Relaxed crystal structures

K5AgBi2 (P63/mmc), relaxed in r2SCAN:
{"group": "P6_3/mmc", "cell": {"a": 6.096, "c": 20.984}, "sites": [["Ag", "2c", "1/3", "2/3", 0.25], ["Bi", "4f", "1/3", "2/3", 0.1194], ["K", "4e", 0, 0, 0.1461], ["K", "4f", "1/3", "2/3", 0.9487], ["K", "2d", "2/3", "1/3", 0.25]]}

Rb3AgSe (Pnma), relaxed in r2SCAN:
{"group": "Pnma", "cell": {"a": 9.216, "b": 12.446, "c": 8.678}, "sites": [["Se", "4b", 0, 0, 0.5], ["Ag", "4c", 0.0773, 0.25, 0.9724], ["Rb", "4c", 0.4434, 0.25, 0.128], ["Rb", "8d", 0.305, 0.0646, 0.6896]]}

Rb3AgSe2 (R-3c), relaxed in r2SCAN:
{"group": "R-3c", "cell": {"a": 9.311, "c": 19.047}, "sites": [["Rb", "18e", 0.2818, 0, 0.25], ["Ag", "6b", 0, 0, 0], ["Se", "12c", 0, 0, 0.129]]}

Rb5AgSe3 (P63/mmc), relaxed in r2SCAN:
{"group": "P6_3/mmc", "cell": {"a": 5.766, "c": 27.347}, "sites": [["Se", "2a", 0, 0, 0], ["Se", "4f", "1/3", "2/3", 0.1614], ["Ag", "2c", "1/3", "2/3", 0.25], ["Rb", "4e", 0, 0, 0.1301], ["Rb", "4f", "1/3", "2/3", 0.0387], ["Rb", "2d", "2/3", "1/3", 0.25]]}

Rb5AgSe3 (Cmc21), relaxed in r2SCAN:
{"group": "Cmc2_1", "cell": {"a": 5.728, "b": 10.218, "c": 26.729}, "sites": [["Se", "4a", 0, 0.0728, 0], ["Se", "4a", 0, 0.4132, 0.1643], ["Se", "4a", 0, 0.2487, 0.3354], ["Ag", "4a", 0, 0.333, 0.2499], ["Rb", "4a", 0, 0.0792, 0.1336], ["Rb", "4a", 0, 0.9274, 0.3687], ["Rb", "4a", 0, 0.4047, 0.0392], ["Rb", "4a", 0, 0.2596, 0.4619], ["Rb", "4a", 0, 0.6611, 0.2563]]}
